Relaxed surfaces of Hg9Al2Ge4F24 (P-3)

Miller indices refer to the conventional cell with roughly a = 5.0 Å, c = 26.3 Å. A slab's termination, or an adsorbate's site, needn't be the most stable one. Unless it was free, the lattice is the bulk crystal's, which may come from another functional.

A (0001) slab (2 Al, 24 F, 4 Ge and 9 Hg atoms), relaxed in r2SCAN+D4 with the first 25 atoms held:
39
Lattice="5.0371 0 0 -2.5186 4.3623 0 0 0 36.8796" pbc="T T F"
F 2.113 0.024 11.72
F 3.96 1.818 11.72
F 1.483 2.521 11.72
Al 0 2.908 12.726
F 0.409 1.426 13.701
F -1.488 3.295 13.701
F 1.079 4.004 13.701
Ge 0 0 14.89
F 1.474 0.236 15.78
F 4.096 1.158 15.78
F 1.987 2.968 15.78
Hg 0 0 18.44
Hg 2.519 1.454 18.396
Hg 0 2.908 18.484
F 0.532 1.394 21.099
F -1.577 3.204 21.099
F 1.045 4.126 21.099
Ge 0 0 21.99
F 1.44 0.358 23.179
F 4.007 1.068 23.179
F 2.109 2.936 23.179
Al 2.519 1.454 24.154
F 1.036 1.842 25.159
F -1.442 2.544 25.159
F 0.406 4.339 25.159
Hg -0.835 1.453 7.089
Hg 1.677 2.913 7.089
Hg -0.842 4.359 7.089
F 3.465 0.311 9.643
F 1.055 1.206 9.643
F 3.035 2.846 9.643
Ge 2.519 1.454 10.561
Ge 0 2.908 26.319
F -0.517 1.517 27.237
F 1.464 3.156 27.237
F -0.947 4.052 27.237
Hg 3.361 0.004 29.791
Hg 0.841 1.45 29.791
Hg 3.353 2.909 29.791

A (10-11) slab (6 Al, 72 F, 12 Ge and 27 Hg atoms), relaxed in r2SCAN+D4 with the first 45 atoms held:
117
Lattice="5.0371 0 0 2.5186 26.2763 0 0 0 27.8157" pbc="T T F"
F 4.09 7.9 11.372
Hg 5.879 10.489 11.489
F 2.928 20.391 11.715
F 2.109 3.712 11.799
Hg 4.195 13.615 12.025
F 5.985 16.204 12.142
Ge 5.037 6.809 12.349
F 1.465 7.751 12.256
F 6.614 22.397 12.324
F 3.595 5.6 12.514
Hg 5.037 25.026 12.467
F 4.631 18.206 12.769
Hg 3.352 10.246 12.928
F 0.532 1.406 12.974
F 1.036 5.483 13.207
F 3.992 22.244 13.233
Ge 2.519 21.327 13.318
Al 2.519 4.427 13.423
Hg 1.676 13.375 13.45
F 6.116 20.095 13.475
F 4.007 3.402 13.642
F 4.52 7.478 13.874
F 3.036 15.901 13.942
Hg 2.519 24.828 13.908
F 3.549 19.977 14.174
F 1.44 3.285 14.341
Hg 5.88 10.004 14.366
Al 5.037 18.952 14.393
Ge 5.037 2.052 14.497
F 3.564 1.135 14.583
F 6.52 17.896 14.608
F 7.024 21.974 14.841
Hg 4.203 13.133 14.888
F 2.924 5.174 15.047
F 3.96 17.779 15.301
Hg 5.037 24.63 15.349
F 0.942 0.982 15.491
Ge 2.519 16.57 15.467
F 6.091 15.629 15.56
F 1.571 7.175 15.674
Hg 3.361 9.764 15.79
F 5.447 19.667 16.017
F 4.628 2.988 16.101
Hg 1.677 12.891 16.327
F 3.466 15.48 16.444
F 2.319 7.492 6.675
Hg 4.766 26.027 7.195
F 4.789 22.1 7.555
F 4.676 4.481 7.703
Hg 1.908 11.504 7.792
Hg 2.87 16.202 8.022
F 4.092 8.452 8.204
Ge 2.628 7.503 8.344
Hg 4.865 14.077 8.433
Hg 7.277 25.956 8.422
F 1.129 6.42 8.551
F 2.237 18.858 8.642
F 3.113 2.085 8.702
F 6.554 23.032 9.123
Al 5.11 5.041 9.203
F 3.529 6.225 9.192
Hg 4.372 11.001 9.184
Ge 5.112 22.068 9.224
F 1.622 4.103 9.403
F 1.851 8.663 9.352
F 3.633 20.917 9.376
F 5.57 16.692 9.612
F 6.05 20.725 9.953
Al 2.577 19.602 10.114
Ge 2.579 2.729 10.233
F 4.049 3.913 10.194
Hg 2.084 13.922 10.182
F 1.086 1.828 10.269
F 4.297 23.125 10.294
F 4.129 18.672 10.365
F 5.471 5.842 10.834
F 6.543 18.487 11.112
Hg 2.527 25.558 11.092
F 3.603 16.374 11.213
Ge 5.08 17.314 11.178
F 3.446 1.63 11.262
Ge 2.476 6.066 16.638
F 3.953 7.006 16.603
F 4.11 21.749 16.554
F 1.013 4.892 16.704
Hg 2.51 24.098 16.723
F 2.085 17.537 16.982
F 3.258 0.254 17.521
F 3.427 4.708 17.451
F 6.469 21.551 17.546
Hg 5.472 9.457 17.634
F 3.507 19.466 17.622
Ge 4.977 20.65 17.583
Al 4.979 3.777 17.702
F 1.506 2.654 17.863
F 1.986 6.687 18.204
F 3.923 2.463 18.44
F 5.934 19.276 18.413
F 5.705 14.716 18.464
Ge 2.444 1.312 18.591
Hg 3.184 12.379 18.631
F 4.026 17.154 18.624
Al 2.445 18.338 18.613
F 1.002 0.348 18.692
F 4.442 21.295 19.114
F 5.318 4.521 19.174
F 6.427 16.959 19.265
Hg 2.691 9.302 19.383
Hg 2.798 23.7 19.393
Ge 4.928 15.877 19.472
F 3.464 14.927 19.611
Hg 4.686 7.178 19.794
Hg 5.648 11.875 20.024
F 2.879 18.898 20.113
F 2.766 1.279 20.261
Hg 5.308 23.628 20.621
F 5.237 15.887 21.141
